Relaxed structures from a DFT study of an O vacancy holding one H in amorphous InGaZnO4 (cooled at 3 K/ps)

They can include metastable forms and reference structures, such as a clean host or a free molecule. Learned potentials proposed many of the starting structures, and made any amorphous part.

A periodic cell (24 Ga, 1 H, 24 In, 95 O and 24 Zn atoms, charge +1), relaxed in r2SCAN:
168
Lattice="12.7568 0 0 0 12.7568 0 0 0 12.7568" pbc="T T T"
O 0.52 0.989 0.006
Zn 2.569 10.711 0.087
O 5.017 7.362 0.239
O 12.457 8.232 0.153
O 4.832 4.04 0.291
O 4.847 10.371 0.344
O 2.591 8.552 0.402
Ga 8.579 9.046 0.443
O 9.881 10.463 0.433
O 10.106 0.973 0.473
O 1.651 5.444 0.645
O 5.183 0.851 0.708
O 9.534 7.454 0.658
Zn 12.532 4.755 0.905
Zn 5.239 5.706 1.145
Ga 4.334 8.799 1.129
Ga 8.342 4.389 1.24
In 11.905 10.101 1.187
O 11.691 3.094 1.273
In 6.222 11.75 1.257
O 2.575 2.418 1.424
Zn 5.671 2.674 1.356
Zn 12.01 0.965 1.469
In 1.15 7.448 1.571
O 7.081 5.63 1.723
O 2.512 11.811 1.651
O 7.573 2.764 1.826
Zn 8.89 1.271 1.928
Zn 2.582 4.305 1.996
O 7.719 9.648 1.979
O 12.195 6.174 2.205
O 11.44 11.927 2.3
In 3.606 0.823 2.391
O 7.891 12.444 2.391
O 9.62 4.838 2.487
O 0.644 9.39 2.649
In 10.278 6.931 2.676
In 9.37 10.954 2.652
O 10.675 9.187 2.82
O 4.197 5.367 2.85
O 4.028 8.885 2.914
O 5.066 12.12 3.033
O 4.884 2.482 3.173
In 10.955 3.308 3.243
O 2.019 6.807 3.344
O 12.337 1.434 3.444
In 1.775 11.116 3.432
Ga 7.201 6.048 3.509
O 1.424 3.845 3.554
Ga 3.851 7.143 3.636
O 9.458 1.966 3.742
O 8.56 7.239 3.805
Zn 7.394 8.823 3.829
Zn 7.582 2.732 3.855
O 5.883 7.281 3.986
Zn 4.74 10.4 3.976
O 2.238 0.61 4.104
Ga 4.79 4.055 4.066
Ga 12.081 9.263 4.071
Zn 6.744 12.393 4.064
In 0.453 5.631 4.223
Ga 11.625 12.494 4.174
Ga 1.129 2.171 4.256
O 6.677 4.424 4.378
O 11.993 7.369 4.535
O 6.611 10.465 4.528
O 9.862 11.759 4.547
O 0.047 11.05 4.626
O 11.569 4.425 4.829
O 7.27 1.19 5.026
O 3.12 10.749 5.07
O 3.652 7.316 5.497
O 3.894 4.354 5.644
In 9.297 0.898 5.721
H 4.021 1.605 5.674
O 11.266 9.405 5.8
O 11.382 0.647 5.853
Zn 5.604 7.356 5.985
O 0.978 2.406 6.122
In 3.09 12.708 6.148
Zn 10.325 4.7 6.223
Ga 2.952 5.795 6.248
Ga 11.209 7.595 6.188
O 1.119 5.624 6.338
O 8.294 9.148 6.271
Zn 9.728 10.601 6.311
O 8.799 3.344 6.394
Zn 7.069 4.388 6.399
O 9.748 6.542 6.419
Zn 6.159 1.185 6.575
O 5.252 12.183 6.573
In 3.329 9.331 6.726
In 6.727 10.536 6.709
O 6.921 6.258 6.765
O 5.315 9.034 6.834
Ga 0.054 1.003 6.934
Zn 3.844 2.753 6.942
O 8.34 12.028 6.872
O 1.15 12.267 6.942
Ga 8.269 7.469 7.04
In 0.058 10.445 6.998
O 1.404 8.807 7.079
O 5.881 3.047 7.168
Zn 0.738 3.938 7.446
O 10.985 11.051 7.824
O 11.846 7.546 7.896
O 3.161 6.408 8.015
O 3.467 1.042 8.133
O 10.839 4.165 8.11
O 9.858 1.307 8.18
Ga 9.351 3.092 8.16
In 1.037 7.007 8.245
O 3.317 10.892 8.226
O 2.607 3.624 8.286
O 6.566 0.979 8.62
O 0.001 1.703 8.646
In 4.91 12.285 8.698
O 8.534 7.859 8.824
In 8.321 12.528 8.926
Ga 6.316 2.793 9.013
O 6.759 10.865 9.026
Ga 3.577 4.998 9.095
Zn 10.392 7.551 9.094
O 0.406 5.096 9.165
O 0.334 10.355 9.33
O 8.035 3.55 9.376
In 2.09 1.884 9.546
O 5.124 4.136 9.487
Ga 2.083 11.077 9.535
Ga 11.142 1.34 9.585
Ga 11.14 10.685 9.604
Zn 8.143 9.456 9.722
Ga 11.477 4.611 9.878
O 9.335 10.955 10.086
O 10.11 5.954 10.266
O 1.658 12.675 10.316
O 1.469 7.375 10.386
O 5.164 8.589 10.462
O 11.156 8.837 10.492
O 8.938 0.894 10.615
O 10.982 2.914 10.555
Zn 8.412 5.139 10.639
O 11.448 12.477 10.553
O 4.803 12.201 10.756
O 3.513 5.622 10.862
O 2.532 9.98 10.99
O 6.147 2.423 11.072
O 1.238 3.193 11.137
In 0.488 9.102 11.105
In 1.402 5.267 11.244
In 3.411 7.866 11.195
In 5.902 10.435 11.159
O 3.374 1.864 11.314
Zn 8.089 2.416 11.276
Ga 5.315 4.318 11.329
O 6.711 5.559 11.333
Zn 6.38 7.403 11.453
Ga 0.289 12.476 11.51
Ga 4.953 1.043 11.642
O 7.63 8.902 11.627
O 12.081 5.34 11.776
In 10.929 7.096 11.947
In 9.325 12.132 11.978
O 7.268 11.694 12.23
O 8.9 3.885 12.304
Zn 10.628 2.767 12.438
O 0.339 10.858 12.387
Ga 1.958 2.176 12.503

A periodic cell (24 Ga, 1 H, 24 In, 95 O and 24 Zn atoms, charge +1), relaxed in HSE06:
168
Lattice="12.7568 0 0 0 12.7568 0 0 0 12.7568" pbc="T T T"
O 0.517 0.988 0.005
Zn 2.554 10.698 0.108
O 5.017 7.359 0.249
O 12.467 8.241 0.151
O 4.857 4.044 0.276
O 2.598 8.546 0.406
Ga 8.587 9.055 0.433
O 4.855 10.37 0.355
O 9.89 10.465 0.425
O 10.091 0.963 0.473
O 1.631 5.45 0.648
O 9.55 7.464 0.63
O 5.18 0.855 0.699
Zn 12.506 4.774 0.912
Ga 4.338 8.796 1.127
Ga 8.336 4.372 1.243
Zn 5.241 5.702 1.151
In 11.908 10.099 1.188
O 11.677 3.099 1.281
In 6.206 11.773 1.25
O 2.588 2.419 1.415
Zn 5.66 2.673 1.365
Zn 12 0.966 1.469
In 1.145 7.452 1.573
O 7.082 5.613 1.731
O 2.516 11.81 1.672
O 7.567 2.756 1.839
Zn 8.879 1.261 1.936
Zn 2.56 4.308 2.001
O 7.764 9.626 1.992
O 12.18 6.2 2.212
O 11.43 11.917 2.295
In 3.599 0.828 2.399
O 7.892 12.421 2.381
O 9.628 4.834 2.46
In 10.256 6.931 2.636
O 0.651 9.401 2.641
In 9.381 10.945 2.639
O 10.69 9.178 2.813
O 4.198 5.366 2.856
O 4.048 8.869 2.912
O 5.066 12.128 3.021
O 4.869 2.485 3.176
In 10.946 3.313 3.243
O 2.019 6.793 3.327
O 12.328 1.425 3.446
In 1.768 11.13 3.44
O 1.395 3.844 3.547
Ga 7.198 6.042 3.512
Ga 3.845 7.139 3.639
O 9.463 1.967 3.745
O 8.568 7.219 3.791
Zn 7.389 8.812 3.821
Zn 7.588 2.732 3.87
O 5.891 7.275 3.994
Zn 4.734 10.406 3.967
O 2.235 0.62 4.096
Ga 4.788 4.056 4.069
Ga 12.092 9.258 4.063
Zn 6.75 12.379 4.053
Ga 1.118 2.17 4.249
In 0.448 5.634 4.222
Ga 11.622 12.486 4.166
O 6.673 4.421 4.383
O 6.601 10.461 4.534
O 9.859 11.751 4.533
O 12.058 7.389 4.563
O 0.047 11.052 4.61
O 11.553 4.443 4.81
O 7.281 1.175 5.029
O 3.116 10.764 5.069
O 3.65 7.309 5.495
O 3.888 4.352 5.642
In 9.297 0.857 5.696
H 4.006 1.587 5.665
O 11.284 9.411 5.796
O 11.371 0.635 5.851
Zn 5.601 7.369 5.99
O 0.961 2.403 6.108
Zn 10.322 4.709 6.228
Ga 2.951 5.793 6.247
Ga 11.241 7.605 6.189
In 3.089 12.714 6.153
O 1.124 5.617 6.333
O 8.283 9.155 6.267
Zn 9.732 10.585 6.313
O 8.791 3.37 6.405
Zn 7.06 4.403 6.41
O 9.774 6.566 6.417
Zn 6.169 1.177 6.58
O 5.25 12.178 6.586
In 3.328 9.361 6.732
In 6.725 10.538 6.708
O 6.933 6.278 6.766
O 5.3 9.053 6.825
Ga 0.053 0.998 6.919
O 8.347 12.027 6.881
O 1.147 12.262 6.915
Zn 3.843 2.757 6.952
Ga 8.288 7.477 7.035
In 0.064 10.441 7.005
O 1.422 8.825 7.109
O 5.875 3.045 7.169
Zn 0.752 3.94 7.446
O 10.999 11.029 7.823
O 11.872 7.544 7.894
O 3.149 6.392 8.016
O 3.465 1.038 8.137
O 10.833 4.159 8.117
O 9.86 1.308 8.207
Ga 9.349 3.086 8.156
O 3.316 10.9 8.243
O 2.603 3.616 8.301
In 1.049 7.008 8.255
O 6.565 0.979 8.616
O 0.017 1.698 8.63
In 4.911 12.287 8.697
O 8.568 7.885 8.806
In 8.317 12.528 8.93
Ga 6.308 2.793 9.008
O 6.766 10.867 9.027
Ga 3.563 4.995 9.108
Zn 10.414 7.548 9.092
O 0.405 5.105 9.175
O 0.333 10.368 9.344
O 8.03 3.541 9.372
In 2.094 1.877 9.549
O 5.113 4.136 9.49
Ga 2.083 11.077 9.549
Ga 11.171 1.352 9.572
Ga 11.146 10.7 9.605
Zn 8.148 9.461 9.728
Ga 11.478 4.61 9.876
O 9.347 10.962 10.087
O 10.122 5.956 10.271
O 1.647 12.676 10.312
O 1.462 7.389 10.389
O 5.142 8.603 10.488
O 11.169 8.836 10.496
O 11.454 12.494 10.541
O 8.889 0.865 10.632
O 10.994 2.91 10.557
Zn 8.424 5.13 10.636
O 4.833 12.205 10.748
O 3.485 5.638 10.859
O 2.518 9.982 11.001
O 6.132 2.423 11.059
O 1.259 3.199 11.139
In 0.487 9.111 11.106
In 3.394 7.869 11.2
In 5.898 10.435 11.169
O 3.357 1.83 11.314
Zn 8.075 2.411 11.261
Ga 5.347 4.316 11.322
In 1.393 5.268 11.254
O 6.718 5.571 11.306
Zn 6.366 7.411 11.466
Ga 0.284 12.477 11.509
Ga 4.946 1.045 11.637
O 7.627 8.903 11.627
O 12.081 5.353 11.779
In 10.947 7.11 11.935
In 9.31 12.125 11.981
O 8.883 3.868 12.305
O 7.271 11.656 12.253
Zn 10.616 2.756 12.441
O 0.33 10.862 12.389
Ga 1.954 2.17 12.503

A periodic cell (24 Ga, 24 In, 96 O and 24 Zn atoms), relaxed in r2SCAN:
168
Lattice="12.7568 0 0 0 12.7568 0 0 0 12.7568" pbc="T T T"
O 12.466 8.195 0.141
O 2.633 8.268 0.318
O 4.792 10.427 0.319
O 4.774 4.062 0.358
O 10.083 0.896 0.53
Ga 8.577 9.008 0.48
O 9.885 10.416 0.468
O 5.309 7.492 0.552
O 5.326 0.862 0.693
O 1.62 5.311 0.659
O 9.548 7.41 0.674
Zn 12.501 4.662 0.938
Ga 4.236 8.845 1.083
Zn 5.257 5.729 1.195
In 11.908 10.065 1.161
In 6.26 11.759 1.245
Zn 5.731 2.66 1.345
O 11.667 3.012 1.342
Ga 8.395 4.346 1.283
Zn 11.986 0.879 1.523
In 1.146 7.311 1.509
O 2.497 2.352 1.566
O 2.497 11.79 1.748
O 7.091 5.526 1.798
O 7.614 2.745 1.913
Zn 8.889 1.249 1.989
Zn 2.605 4.253 2.002
O 7.748 9.617 2.034
O 12.184 6.113 2.202
O 11.463 11.856 2.328
In 3.651 0.774 2.408
O 7.913 12.411 2.444
O 9.659 4.794 2.546
O 0.601 9.205 2.573
In 10.268 6.884 2.686
In 9.397 10.925 2.665
O 10.67 9.133 2.818
O 4.179 5.359 2.879
O 3.845 8.957 2.901
O 5.104 12.06 3.036
O 4.938 2.457 3.185
In 11.008 3.266 3.315
O 1.996 6.8 3.349
In 1.95 10.625 3.304
O 12.469 1.326 3.477
O 1.385 3.861 3.546
Ga 7.17 6.049 3.547
Ga 3.817 7.149 3.622
O 9.507 1.931 3.81
O 8.549 7.211 3.832
Zn 7.636 2.759 3.942
Zn 7.462 8.834 3.909
Ga 4.813 4.037 4.045
O 5.84 7.32 3.965
Zn 4.828 10.328 3.973
Ga 12.07 9.189 4.053
Zn 6.747 12.385 4.095
Ga 11.753 12.38 4.192
O 2.547 0.835 4.295
Ga 1.227 2.179 4.263
In 0.447 5.606 4.252
O 6.657 4.431 4.456
O 11.968 7.308 4.531
O 6.634 10.462 4.605
O 0.177 10.898 4.554
O 9.936 11.677 4.569
O 11.556 4.404 4.908
O 7.311 1.172 5.061
O 3.165 10.588 5.062
O 3.644 7.271 5.494
O 3.845 4.285 5.61
In 9.357 0.784 5.719
O 11.249 9.341 5.781
O 11.439 0.55 5.858
Zn 5.597 7.356 5.965
O 0.955 2.452 6.103
In 3.02 12.473 6.059
Ga 11.17 7.529 6.176
Zn 10.269 4.639 6.281
Ga 2.959 5.759 6.279
O 8.236 9.091 6.265
Zn 9.686 10.509 6.31
O 8.693 3.366 6.448
O 1.13 5.595 6.377
O 9.701 6.494 6.398
Zn 6.956 4.353 6.523
O 5.24 12.235 6.597
Zn 6.315 1.167 6.67
O 6.861 6.241 6.8
In 3.326 9.248 6.799
In 6.691 10.536 6.81
Ga 0.12 1 6.896
Zn 3.804 2.858 6.949
O 5.304 9.002 6.877
O 8.349 11.989 6.885
O 1.071 12.177 6.906
In 0.011 10.369 6.988
Ga 8.243 7.419 7.06
O 1.398 8.761 7.102
O 5.765 2.977 7.267
Zn 0.725 3.892 7.492
O 3.252 1.123 7.56
O 10.927 10.917 7.824
O 11.835 7.43 7.865
O 3.195 6.429 8.025
O 9.841 1.296 8.171
Ga 9.204 3.054 8.213
O 10.712 4.127 8.188
O 3.302 10.969 8.178
O 2.65 3.723 8.337
In 1.026 6.95 8.266
O 6.638 0.935 8.643
O 0.044 1.82 8.562
In 4.745 12.562 8.703
O 8.57 7.784 8.827
O 6.897 10.739 9.028
In 8.35 12.458 8.966
Zn 10.423 7.494 9.111
Ga 6.012 2.648 9.22
O 0.395 5.006 9.222
Ga 3.662 5.063 9.166
O 0.329 10.305 9.298
In 2.195 1.888 9.431
Ga 11.197 1.374 9.492
O 7.935 3.481 9.466
Ga 2.047 11.065 9.488
O 5.273 4.352 9.58
Ga 11.159 10.653 9.61
Zn 8.242 9.38 9.745
O 4.293 1.695 9.851
Ga 11.44 4.569 9.907
O 1.556 12.724 10.091
O 9.388 10.907 10.154
O 10.111 5.915 10.322
O 1.405 7.408 10.336
O 11.463 12.505 10.393
O 5.172 8.508 10.541
O 11.175 8.774 10.486
O 11.092 2.849 10.602
O 8.909 0.84 10.659
Zn 8.411 5.064 10.668
O 4.897 12.06 10.711
O 3.454 5.711 10.899
O 2.517 10.086 11.022
In 3.331 7.91 11.094
In 0.505 9.135 11.147
In 5.989 10.368 11.1
O 1.827 3.04 11.205
Zn 8.085 2.376 11.303
O 6.159 2.486 11.291
In 1.437 5.132 11.271
Ga 5.453 4.317 11.444
Ga 0.262 12.51 11.406
O 6.814 5.563 11.55
Ga 4.789 0.974 11.596
Zn 6.376 7.389 11.626
O 7.683 8.844 11.633
O 12.123 5.258 11.79
In 10.955 7.052 11.959
In 9.343 12.086 12.007
O 3.051 0.552 12.204
O 0.127 10.906 12.274
O 7.33 11.548 12.271
O 8.964 3.821 12.356
Zn 10.646 2.641 12.464
Zn 3.01 11.371 12.591
O 0.26 1.062 12.655
Ga 1.915 1.911 12.668

A periodic cell (24 Ga, 1 H, 24 In, 95 O and 24 Zn atoms, charge +1), relaxed in r2SCAN:
168
Lattice="12.7568 0 0 0 12.7568 0 0 0 12.7568" pbc="T T T"
O 0.588 0.957 0.013
Zn 2.609 10.716 0.087
O 4.828 4.016 0.237
O 12.433 8.246 0.186
O 5.036 7.311 0.293
O 4.834 10.353 0.318
O 10.155 0.949 0.44
O 2.596 8.556 0.37
Ga 8.585 9.03 0.447
O 9.882 10.453 0.436
O 5.167 0.77 0.643
O 1.686 5.417 0.612
O 9.527 7.433 0.662
Zn 12.56 4.732 0.887
Ga 4.333 8.77 1.113
Zn 5.746 2.605 1.175
Ga 8.369 4.373 1.225
Zn 5.233 5.636 1.183
In 11.907 10.108 1.193
In 6.248 11.714 1.224
O 11.742 3.055 1.285
Zn 12.085 0.952 1.48
O 2.626 2.392 1.451
In 1.165 7.405 1.525
O 7.634 2.717 1.735
O 7.077 5.567 1.745
O 2.514 11.798 1.705
Zn 8.953 1.235 1.901
Zn 2.575 4.292 2.007
O 7.72 9.635 1.982
O 12.216 6.152 2.204
O 11.457 11.925 2.295
In 3.669 0.785 2.411
O 7.911 12.427 2.36
O 9.664 4.813 2.451
O 0.643 9.315 2.632
In 10.278 6.897 2.668
In 9.38 10.942 2.659
O 10.675 9.17 2.816
O 4.218 5.234 2.919
O 3.999 8.864 2.902
O 5.122 2.312 3.021
O 5.094 12.031 3.004
In 10.999 3.297 3.243
O 2.066 6.753 3.28
In 1.861 10.883 3.402
O 12.469 1.388 3.466
Ga 7.163 5.991 3.536
O 1.456 3.852 3.589
Ga 3.875 7.089 3.636
O 9.497 1.95 3.701
Zn 7.547 2.654 3.751
O 8.539 7.185 3.79
Zn 7.416 8.783 3.845
Ga 4.826 3.811 4
O 5.845 7.228 4.006
Zn 4.776 10.334 3.98
Zn 6.752 12.352 4.035
Ga 12.081 9.246 4.062
In 0.488 5.636 4.232
Ga 11.69 12.48 4.167
O 2.507 0.801 4.308
Ga 1.202 2.196 4.34
O 6.659 4.341 4.373
O 12.037 7.374 4.548
O 6.631 10.426 4.538
O 9.901 11.755 4.538
O 0.115 11.026 4.59
O 11.586 4.435 4.817
O 7.305 1.149 4.976
O 3.141 10.685 5.075
H 3.909 3.356 5.208
O 3.603 7.395 5.475
In 9.328 0.91 5.683
O 11.399 0.638 5.839
O 11.246 9.424 5.766
Zn 5.556 7.253 6.05
O 0.937 2.466 6.184
Zn 10.333 4.686 6.211
Ga 11.227 7.616 6.183
O 8.306 9.135 6.243
In 3.029 12.592 6.192
O 1.111 5.666 6.35
Zn 9.708 10.607 6.286
O 8.82 3.317 6.364
Zn 7.044 4.346 6.393
O 9.791 6.538 6.397
Ga 2.877 6.071 6.482
O 5.226 12.223 6.499
Zn 6.319 1.112 6.6
O 6.998 6.229 6.681
In 6.716 10.491 6.708
In 3.305 9.278 6.773
O 8.302 12.029 6.837
O 5.302 8.99 6.852
Ga 0.013 1.054 6.975
O 4.263 5.005 6.962
Ga 8.302 7.454 7.003
In 0.01 10.478 6.974
O 1.082 12.293 6.963
Zn 3.949 3.008 7.136
O 1.341 8.864 7.057
O 5.969 2.931 7.169
Zn 0.739 4.02 7.485
O 10.943 11.04 7.833
O 3.485 1.173 7.883
O 11.767 7.665 7.923
O 9.852 1.289 8.144
Ga 9.35 3.078 8.134
O 10.819 4.173 8.117
O 3.278 10.983 8.147
O 2.955 6.819 8.243
O 2.497 3.705 8.442
In 0.902 7.148 8.404
O 6.592 0.92 8.646
In 4.907 12.324 8.632
O 12.7 1.68 8.704
O 8.488 7.843 8.8
Ga 3.716 5.149 8.855
In 8.353 12.487 8.901
O 6.746 10.843 8.981
Ga 6.342 2.744 9.071
Zn 10.33 7.552 9.135
O 0.329 5.173 9.194
O 0.327 10.332 9.341
O 8.049 3.529 9.371
In 2.051 1.939 9.537
O 5.052 4.002 9.49
Ga 2.065 11.082 9.507
Ga 11.061 1.309 9.635
Ga 11.131 10.65 9.607
Zn 8.114 9.431 9.718
Ga 11.436 4.61 9.899
O 9.316 10.926 10.08
O 10.08 5.958 10.292
O 1.658 12.698 10.252
O 1.391 7.374 10.536
O 5.168 8.584 10.474
O 11.149 8.837 10.52
O 9.039 0.889 10.572
O 10.976 2.912 10.572
Zn 8.378 5.12 10.636
O 11.453 12.424 10.577
O 4.753 12.174 10.674
O 3.578 5.659 10.756
O 2.542 9.995 10.951
O 6.205 2.322 11.061
In 3.389 7.869 11.129
In 5.885 10.442 11.122
O 1.228 3.182 11.199
In 1.435 5.236 11.188
In 0.48 9.143 11.166
O 3.376 1.834 11.273
Zn 8.128 2.385 11.277
Ga 5.169 4.448 11.271
O 6.66 5.572 11.261
Zn 6.374 7.409 11.503
Ga 0.315 12.484 11.489
Ga 4.963 1.006 11.583
O 7.627 8.901 11.635
O 12.083 5.324 11.792
In 10.942 7.075 11.966
In 9.345 12.114 11.964
O 7.265 11.707 12.171
O 8.917 3.891 12.279
O 0.394 10.882 12.421
Ga 2.013 2.161 12.522
Zn 10.653 2.771 12.456

A periodic cell (24 Ga, 1 H, 24 In, 95 O and 24 Zn atoms, charge +1), relaxed in HSE06:
168
Lattice="12.7568 0 0 0 12.7568 0 0 0 12.7568" pbc="T T T"
O 0.579 0.955 0.006
Zn 2.598 10.706 0.106
O 4.864 4.026 0.215
O 12.444 8.25 0.181
O 5.047 7.313 0.309
O 4.848 10.355 0.333
O 10.135 0.942 0.441
O 2.608 8.551 0.374
Ga 8.597 9.04 0.445
O 9.894 10.457 0.426
O 5.157 0.778 0.631
O 1.665 5.423 0.617
O 9.542 7.442 0.63
Zn 12.531 4.753 0.898
Ga 4.343 8.77 1.114
Zn 5.738 2.603 1.183
Ga 8.361 4.353 1.228
Zn 5.241 5.633 1.193
In 11.911 10.1 1.191
In 6.233 11.752 1.214
O 11.73 3.058 1.295
O 2.631 2.392 1.443
Zn 12.081 0.952 1.481
In 1.164 7.406 1.528
O 2.519 11.798 1.729
O 7.627 2.712 1.764
O 7.085 5.557 1.752
Zn 8.942 1.229 1.912
Zn 2.557 4.293 2.016
O 7.779 9.608 2.01
O 12.201 6.178 2.217
O 11.453 11.911 2.289
In 3.658 0.795 2.424
O 9.676 4.806 2.418
O 7.913 12.406 2.35
In 10.252 6.893 2.619
O 0.652 9.318 2.62
In 9.396 10.935 2.643
O 10.693 9.154 2.809
O 4.219 5.239 2.917
O 4.013 8.855 2.9
O 5.096 2.318 3.019
O 5.096 12.05 2.99
In 10.994 3.304 3.242
O 2.071 6.741 3.266
In 1.852 10.876 3.403
O 12.471 1.371 3.469
Ga 7.157 5.994 3.537
O 1.428 3.848 3.585
Ga 3.873 7.091 3.643
O 9.511 1.949 3.71
Zn 7.58 2.671 3.788
O 8.552 7.16 3.781
Zn 7.452 8.787 3.885
Ga 4.83 3.818 3.994
O 5.848 7.224 4.017
Zn 4.772 10.349 3.962
Zn 6.76 12.349 4.023
Ga 12.092 9.234 4.056
In 0.491 5.636 4.234
Ga 11.694 12.466 4.16
O 2.517 0.825 4.323
Ga 1.192 2.195 4.344
O 6.656 4.345 4.377
O 6.616 10.436 4.541
O 9.902 11.741 4.521
O 12.129 7.397 4.592
O 0.115 11.014 4.573
O 11.572 4.453 4.798
O 7.325 1.138 4.987
O 3.133 10.699 5.065
H 3.894 3.395 5.197
O 3.6 7.394 5.48
In 9.334 0.857 5.666
O 11.392 0.616 5.837
O 11.258 9.422 5.763
Zn 5.559 7.279 6.053
O 0.91 2.458 6.18
Zn 10.325 4.696 6.209
Ga 11.268 7.619 6.189
O 8.278 9.126 6.184
In 3.022 12.599 6.192
O 1.128 5.647 6.34
Zn 9.709 10.58 6.281
O 8.801 3.359 6.37
Zn 7.022 4.364 6.411
O 9.819 6.562 6.392
Ga 2.882 6.074 6.491
O 5.217 12.226 6.504
Zn 6.318 1.115 6.599
O 7.002 6.252 6.688
In 6.711 10.496 6.7
O 5.287 9.015 6.85
In 3.302 9.306 6.76
O 8.314 12.006 6.842
O 1.073 12.282 6.936
Ga 0.005 1.042 6.972
O 4.25 4.997 6.98
Ga 8.321 7.462 6.981
In 0.013 10.469 6.979
O 1.358 8.88 7.092
O 5.958 2.929 7.183
Zn 3.945 3.001 7.151
Zn 0.75 4.021 7.481
O 10.952 11.006 7.832
O 3.475 1.161 7.88
O 11.796 7.652 7.927
O 9.842 1.292 8.142
Ga 9.34 3.077 8.122
O 10.811 4.166 8.119
O 3.273 10.989 8.155
O 2.944 6.797 8.254
In 0.914 7.146 8.425
O 2.489 3.685 8.454
O 6.592 0.91 8.63
In 4.905 12.322 8.624
O 12.695 1.659 8.701
O 8.529 7.894 8.757
Ga 3.701 5.132 8.862
In 8.346 12.484 8.898
O 6.75 10.842 8.976
Ga 6.331 2.734 9.081
Zn 10.348 7.545 9.13
O 0.327 5.177 9.208
O 8.043 3.516 9.368
O 0.325 10.34 9.358
In 2.038 1.932 9.546
O 5.041 3.997 9.508
Ga 2.065 11.079 9.514
Ga 11.053 1.309 9.63
Ga 11.134 10.656 9.609
Zn 8.112 9.44 9.724
Ga 11.431 4.606 9.893
O 9.324 10.935 10.078
O 1.646 12.694 10.248
O 10.084 5.957 10.293
O 1.392 7.382 10.546
O 5.15 8.605 10.505
O 11.16 8.834 10.521
O 9.042 0.871 10.564
O 10.98 2.908 10.573
Zn 8.381 5.101 10.638
O 11.455 12.427 10.572
O 4.768 12.171 10.66
O 3.565 5.672 10.76
O 6.205 2.278 11.034
O 2.53 9.994 10.959
In 3.377 7.881 11.134
In 5.882 10.451 11.132
O 1.247 3.192 11.204
In 1.42 5.239 11.202
O 6.662 5.604 11.227
In 0.479 9.151 11.167
O 3.352 1.798 11.272
Zn 8.119 2.366 11.257
Ga 5.16 4.51 11.264
Zn 6.368 7.432 11.523
Ga 0.31 12.478 11.486
Ga 4.951 1.004 11.572
O 7.629 8.916 11.64
O 12.077 5.335 11.797
In 10.958 7.087 11.948
In 9.339 12.111 11.96
O 7.268 11.695 12.184
O 8.893 3.868 12.281
O 0.391 10.882 12.426
Ga 2.006 2.153 12.522
Zn 10.643 2.761 12.458
